Relaxed crystal structures

Fe4Sb5Te3 (P1), relaxed in r2SCAN:
{"group": "P1", "cell": {"a": 6.571, "b": 6.459, "c": 6.568, "alpha": 90.24, "beta": 113.68, "gamma": 89.77}, "sites": [["Fe", "1a", 0.275, 0, 0.285], ["Fe", "1a", 0.7708, 0.5017, 0.2782], ["Fe", "1a", 0.7682, 0.0002, 0.7778], ["Fe", "1a", 0.2741, 0.5015, 0.7821], ["Sb", "1a", 0.3716, 0.3589, 0.183], ["Te", "1a", 0.6724, 0.8627, 0.3768], ["Te", "1a", 0.6709, 0.6382, 0.8792], ["Te", "1a", 0.3687, 0.1389, 0.6826], ["Sb", "1a", 0.172, 0.6427, 0.3823], ["Sb", "1a", 0.8807, 0.15, 0.1752], ["Sb", "1a", 0.8775, 0.354, 0.6735], ["Sb", "1a", 0.1669, 0.8517, 0.8901]]}

Fe4Sb5Te3 (P1), no spin, relaxed in r2SCAN:
{"group": "P1", "cell": {"a": 6.546, "b": 6.397, "c": 6.52, "alpha": 90.13, "beta": 116.47, "gamma": 89.81}, "sites": [["Fe", "1a", 0.275, 0, 0.285], ["Fe", "1a", 0.7817, 0.5015, 0.2996], ["Fe", "1a", 0.8362, -0.0008, 0.8343], ["Fe", "1a", 0.3337, 0.5023, 0.8174], ["Sb", "1a", 0.3905, 0.3563, 0.2066], ["Te", "1a", 0.6902, 0.866, 0.4141], ["Te", "1a", 0.7218, 0.6396, 0.9142], ["Te", "1a", 0.4208, 0.1356, 0.7023], ["Sb", "1a", 0.1945, 0.6443, 0.4084], ["Sb", "1a", 0.8987, 0.1518, 0.2119], ["Sb", "1a", 0.9243, 0.3524, 0.7071], ["Sb", "1a", 0.2169, 0.8498, 0.9098]]}

Fe4As5Te3 (P1), relaxed in r2SCAN:
{"group": "P1", "cell": {"a": 6.174, "b": 6.081, "c": 6.181, "alpha": 90.05, "beta": 115.49, "gamma": 89.96}, "sites": [["Fe", "1a", 0.26, 0, 0.27], ["Fe", "1a", 0.8057, 0.4891, 0.3323], ["Fe", "1a", 0.837, 0.0085, 0.8485], ["Fe", "1a", 0.2835, 0.5074, 0.7936], ["As", "1a", 0.3812, 0.3662, 0.2046], ["Te", "1a", 0.6934, 0.8734, 0.4159], ["Te", "1a", 0.7118, 0.6328, 0.9173], ["Te", "1a", 0.3985, 0.1296, 0.7007], ["As", "1a", 0.1971, 0.636, 0.3915], ["As", "1a", 0.8981, 0.148, 0.2187], ["As", "1a", 0.9104, 0.3502, 0.7224], ["As", "1a", 0.2003, 0.8546, 0.9049]]}

Fe4GeAs3Te4 (P1), relaxed in r2SCAN:
{"group": "P1", "cell": {"a": 6.254, "b": 6.159, "c": 6.252, "alpha": 90.42, "beta": 115.88, "gamma": 89.48}, "sites": [["Fe", "1a", 0.215, 0, 0.215], ["Fe", "1a", 0.7653, 0.4906, 0.2769], ["Fe", "1a", 0.7946, 0.0114, 0.7913], ["Fe", "1a", 0.2399, 0.5103, 0.7377], ["Te", "1a", 0.3385, 0.3755, 0.1546], ["Te", "1a", 0.6499, 0.875, 0.36], ["Te", "1a", 0.6697, 0.6334, 0.8589], ["Te", "1a", 0.356, 0.1298, 0.6476], ["Ge", "1a", 0.1415, 0.6634, 0.3472], ["As", "1a", 0.8557, 0.1495, 0.162], ["As", "1a", 0.8684, 0.3526, 0.6603], ["As", "1a", 0.1559, 0.8553, 0.8511]]}

CrFe3As4 (P-42m), relaxed in r2SCAN:
{"group": "P-42m", "cell": {"a": 5.546, "c": 5.542}, "sites": [["Cr", "1a", 0, 0, 0], ["Fe", "1d", 0.5, 0.5, 0], ["Fe", "2e", 0.5, 0, 0], ["As", "4n", 0.2573, 0.2573, 0.2506]]}

Fe5Al2Ge (P4/nmm), relaxed in r2SCAN:
{"group": "P4/nmm", "origin": 2, "cell": {"a": 4.324, "c": 10.729}, "sites": [["Ge", "2c", 0.25, 0.25, 0.0064], ["Fe", "4f", 0.75, 0.25, 0.1206], ["Fe", "2c", 0.25, 0.25, 0.2487], ["Al", "2c", 0.25, 0.25, 0.7498], ["Fe", "4f", 0.75, 0.25, 0.3744], ["Al", "2c", 0.25, 0.25, 0.4949]]}

Rb4Fe16GeAsTe14 (Cm), relaxed in r2SCAN:
{"group": "Cm", "cell": {"a": 11.431, "b": 11.453, "c": 14.834, "beta": 101.01}, "sites": [["Rb", "2a", 0.25, 0, 0], ["Rb", "2a", 0.739, 0, -0.0021], ["Rb", "4b", -0.0053, 0.2551, -0.0005], ["Te", "2a", 0.0297, 0, 0.1482], ["Te", "2a", 0.534, 0, 0.1518], ["Te", "4b", 0.2888, 0.249, 0.1773], ["Fe", "4b", 0.1812, 0.1103, 0.2849], ["Fe", "4b", 0.449, 0.1109, 0.2867], ["Fe", "4b", 0.6788, 0.1138, 0.2848], ["Fe", "4b", 0.9526, 0.1132, 0.2831], ["Ge", "2a", 0.3378, 0, 0.3801], ["Te", "2a", 0.8447, 0, 0.3988], ["Te", "4b", 0.0937, 0.2491, 0.3986], ["Te", "2a", 0.9587, 0, 0.8532], ["As", "2a", 0.4584, 0, 0.8539], ["Te", "4b", 0.2031, 0.2499, 0.8314], ["Fe", "4b", 0.0408, 0.1154, 0.7198], ["Fe", "4b", 0.3207, 0.1077, 0.7324], ["Fe", "4b", 0.5364, 0.1076, 0.7325], ["Fe", "4b", 0.81, 0.1153, 0.7198], ["Te", "2a", 0.1531, 0, 0.6105], ["Te", "2a", 0.6435, 0, 0.6104], ["Te", "4b", 0.8983, 0.2549, 0.6106]]}

Rb4Fe16GeTe19 (C2), relaxed in r2SCAN:
{"group": "C2", "cell": {"a": 12.798, "b": 28.577, "c": 9.094, "beta": 133.33}, "sites": [["Rb", "4c", 0.125, 0, 0.8115], ["Rb", "4c", 0.1882, 0.4998, 0.5631], ["Fe", "4c", 0.0849, 0.3616, 0.2892], ["Fe", "4c", 0.0989, 0.141, 0.2933], ["Fe", "4c", 0.1022, 0.8569, 0.3009], ["Fe", "4c", 0.1073, 0.6399, 0.2891], ["Fe", "4c", 0.1915, 0.6366, 0.1034], ["Fe", "4c", 0.1934, 0.3589, 0.0725], ["Fe", "4c", 0.2057, 0.1426, 0.1216], ["Fe", "4c", 0.2104, 0.8593, 0.1175], ["Ge", "2a", 0, 0.6884, 0], ["Te", "2a", 0, 0.0817, 0], ["Te", "2a", 0, 0.3031, 0], ["Te", "2a", 0, 0.9165, 0], ["Te", "4c", 0.0991, 0.5855, 0.7998], ["Te", "4c", 0.1041, 0.4222, 0.7958], ["Te", "4c", 0.1037, 0.8027, 0.8207], ["Te", "4c", 0.1151, 0.194, 0.8257], ["Te", "4c", 0.1821, 0.0836, 0.5757], ["Te", "4c", 0.1879, 0.3047, 0.5809], ["Te", "4c", 0.1961, 0.6969, 0.5772], ["Te", "4c", 0.2029, 0.9117, 0.6069]]}

Fe12GeSi8Te3 (P4mm), relaxed in r2SCAN:
{"group": "P4mm", "cell": {"a": 5.401, "c": 12.118}, "sites": [["Fe", "4d", 0.2496, 0.2496, 0], ["Fe", "4d", 0.247, 0.247, 0.2374], ["Fe", "4d", 0.25, 0.25, 0.7631], ["Si", "1a", 0, 0, 0.1119], ["Si", "1b", 0.5, 0.5, 0.1111], ["Si", "2c", 0.5, 0, 0.1173], ["Si", "1a", 0, 0, 0.8811], ["Si", "1b", 0.5, 0.5, 0.8814], ["Si", "2c", 0.5, 0, 0.8896], ["Ge", "1a", 0, 0, 0.3664], ["Te", "1b", 0.5, 0.5, 0.3826], ["Te", "2c", 0.5, 0, 0.615]]}
